Relaxed structures: P63/mmc La(0001) on Cc Cu2SiSe3(010)

10 cells of La(0001) on 3 of Cu2SiSe3(010), with [1-100] along [100]; the film is strained by +2.9% and +0.6% in the plane and −1.8% along its normal. The learned potential PET-MAD placed the film on the substrate, for up to three pairs of terminations. DFT then relaxed up to 6 Å on each side of the interface, with the rest of the substrate held and the rest of the film rigid, and the same atoms of each slab alone.

The interface (Cu48La40Se72Si24), relaxed in r2SCAN+rVV10:
184
Lattice="6.6531 0 0 -0.3295 18.9499 0 0 0 46.08" pbc="T T F"
Se 4.475 5.409 6.799
Se -0.07 11.726 6.799
Se 2.038 18.042 6.799
Se 0.068 2.44 6.957
Se 2.176 8.757 6.957
Se 4.284 15.073 6.957
Si 4.844 3.396 7.653
Si 0.299 9.713 7.653
Si 2.407 16.029 7.653
Cu 0.564 0.263 7.803
Cu 2.671 6.58 7.803
Cu 4.779 12.896 7.803
Cu 5.365 6.154 8.898
Cu 0.82 12.471 8.898
Cu 2.927 18.788 8.898
Se 3.399 2.298 8.951
Cu 1.105 3.074 9.043
Se 5.507 8.614 8.951
Cu 3.213 9.391 9.043
Se 0.962 14.931 8.951
Cu 5.321 15.707 9.043
Se 1.075 5.5 9.17
Se 3.182 11.817 9.17
Se 5.29 18.133 9.17
Cu 4.363 3.161 10.959
Se 4.387 5.552 11.013
Si 2.21 6.156 10.987
Cu 6.471 9.478 10.959
Se -0.159 11.869 11.013
Si 4.318 12.473 10.987
Cu 1.926 15.794 10.959
Se 1.949 18.186 11.013
Si -0.227 18.789 10.987
Se 0.008 2.242 11.066
Se 2.116 8.559 11.066
Se 4.224 14.876 11.066
Se 1.055 5.404 12.911
Se 3.163 11.721 12.911
Se 5.271 18.038 12.911
Se 3.349 2.386 12.98
Si 1.179 3.006 12.982
Cu 5.435 6.314 13.006
Se 5.457 8.702 12.98
Si 3.287 9.323 12.982
Cu 0.89 12.631 13.006
Se 0.912 15.019 12.98
Si 5.395 15.639 12.982
Cu 2.998 18.948 13.006
Se 0.04 2.358 14.819
Se 2.147 8.675 14.819
Se 4.255 14.992 14.819
Cu 2.163 6.3 14.854
Cu 4.271 12.616 14.854
Cu -0.275 18.933 14.854
Cu 4.435 3.141 14.97
Se 4.42 5.517 15.005
Cu -0.11 9.458 14.97
Se -0.125 11.833 15.005
Cu 1.998 15.774 14.97
Se 1.983 18.15 15.005
Cu 1.054 3.156 16.818
Se 1.077 5.544 16.844
Si 5.56 6.164 16.843
Cu 3.162 9.473 16.818
Se 3.184 11.861 16.844
Si 1.014 12.481 16.843
Cu 5.27 15.789 16.818
Se 5.292 18.177 16.844
Si 3.122 18.797 16.843
Se 3.327 2.246 16.913
Se 5.435 8.563 16.913
Se 0.89 14.879 16.913
Se 0.023 2.386 18.823
Si 4.506 3.006 18.824
Se 4.381 5.404 18.754
Cu 2.108 6.314 18.849
Se 2.131 8.702 18.823
Si -0.04 9.323 18.824
Se -0.164 11.721 18.754
Cu 4.216 12.631 18.849
Se 4.238 15.019 18.823
Si 2.068 15.639 18.824
Se 1.944 18.038 18.754
Cu -0.329 18.948 18.849
Se 3.366 2.358 20.662
Cu 5.489 6.3 20.697
Se 5.474 8.675 20.662
Cu 0.944 12.616 20.697
Se 0.929 14.992 20.662
Cu 3.052 18.933 20.697
Cu 1.109 3.141 20.813
Se 1.094 5.517 20.848
Cu 3.217 9.458 20.813
Se 3.201 11.833 20.848
Cu 5.324 15.774 20.813
Se 5.309 18.15 20.848
Cu 4.381 3.156 22.661
Se 4.403 5.544 22.687
Si 2.233 6.164 22.685
Cu -0.164 9.473 22.661
Se -0.142 11.861 22.687
Si 4.341 12.481 22.685
Cu 1.944 15.789 22.661
Se 1.966 18.177 22.687
Si -0.204 18.797 22.685
Se 0.001 2.246 22.756
Se 2.109 8.563 22.756
Se 4.217 14.879 22.756
Cu 3.354 0.045 24.638
Se 5.411 8.597 24.63
Cu 0.985 12.557 24.646
Se 0.934 14.94 24.601
Si 5.461 15.682 24.602
Se 5.278 18.078 24.602
Se 3.361 2.405 24.667
Si 1.196 3.038 24.654
Se 1.044 5.412 24.651
Si 3.267 9.321 24.689
Se 3.242 11.693 24.653
Cu 5.31 6.176 24.829
Se 4.309 15.026 26.443
Se 0.024 2.387 26.509
Se 2.052 8.669 26.519
Cu 6.293 9.588 26.564
Cu 1.977 15.717 26.585
Se 2.043 18.075 26.571
Cu -0.216 18.89 26.613
Cu 4.365 3.228 26.673
Se 0.309 11.867 26.799
Se 4.224 5.589 26.904
Cu 1.559 6.238 27.115
Cu 3.874 10.508 27.128
Cu 6.278 16.392 27.204
Cu 4.883 12.859 27.283
Cu 0.784 4.118 28.134
Si 6.202 5.995 28.375
Se 3.65 1.844 28.586
Se 5.247 9.294 28.746
Se 1.104 15.035 28.751
Se 5.653 18.057 28.835
Si 2.451 18.557 28.797
Se 3.2 12.328 28.865
Si -0.13 12.964 28.959
La 1.482 9.999 29.247
La 4.448 15.243 29.536
La 0.737 1.666 29.626
La 3.594 4.565 29.616
Se 2.076 7.236 30.424
La 1.036 17.157 30.941
La 5.138 7.656 31.036
La 4.471 0.315 31.117
La 0.311 4.781 31.15
La 5.016 11.415 31.051
La 1.65 13.374 31.256
La 1.984 7.789 33.364
La 1.898 0.489 33.54
La 2.37 3.895 33.526
La 5.194 13.639 33.497
La 5.062 17.184 33.603
La 1.978 11.388 33.654
La 5.562 2.255 33.751
La 2.031 15.543 33.759
La 5.513 5.677 33.872
La 5.446 9.781 33.856
La 4.311 0.092 36.661
La 0.951 1.987 36.661
La 4.245 3.882 36.661
La 0.885 5.777 36.661
La 4.179 7.672 36.661
La 0.82 9.567 36.661
La 4.113 11.462 36.661
La 0.754 13.357 36.661
La 4.047 15.252 36.661
La 0.688 17.147 36.661
La 6.521 0.086 39.391
La 3.161 1.981 39.391
La 6.455 3.876 39.391
La 3.095 5.771 39.391
La 6.389 7.665 39.391
La 3.029 9.56 39.391
La 6.323 11.456 39.391
La 2.963 13.351 39.391
La 6.257 15.245 39.391
La 2.897 17.14 39.391

The strained slab of P63/mmc La(0001) alone (La40), relaxed in r2SCAN+rVV10:
40
Lattice="6.6531 0 0 -0.3295 18.9499 0 0 0 21.6" pbc="T T F"
La 4.398 0.149 6.454
La 1.038 2.043 6.453
La 4.333 3.94 6.454
La 0.972 5.834 6.455
La 4.267 7.728 6.454
La 0.907 9.624 6.453
La 4.2 11.519 6.454
La 0.842 13.414 6.454
La 4.134 15.309 6.454
La 0.777 17.203 6.455
La 2.248 0.175 9.293
La 5.541 2.069 9.292
La 2.182 3.965 9.292
La 5.476 5.86 9.294
La 2.116 7.754 9.293
La 5.409 9.649 9.292
La 2.05 11.545 9.293
La 5.344 13.44 9.293
La 1.984 15.334 9.293
La 5.278 17.229 9.292
La 4.369 0.114 12.351
La 1.01 2.009 12.351
La 4.303 3.904 12.351
La 0.944 5.799 12.351
La 4.237 7.694 12.351
La 0.878 9.589 12.351
La 4.171 11.484 12.351
La 0.812 13.379 12.351
La 4.106 15.274 12.351
La 0.746 17.169 12.351
La 6.579 0.108 15.082
La 3.219 2.003 15.082
La 6.513 3.898 15.082
La 3.153 5.793 15.082
La 6.447 7.688 15.082
La 3.087 9.583 15.082
La 6.381 11.478 15.082
La 3.022 13.373 15.082
La 6.315 15.268 15.082
La 2.956 17.163 15.082
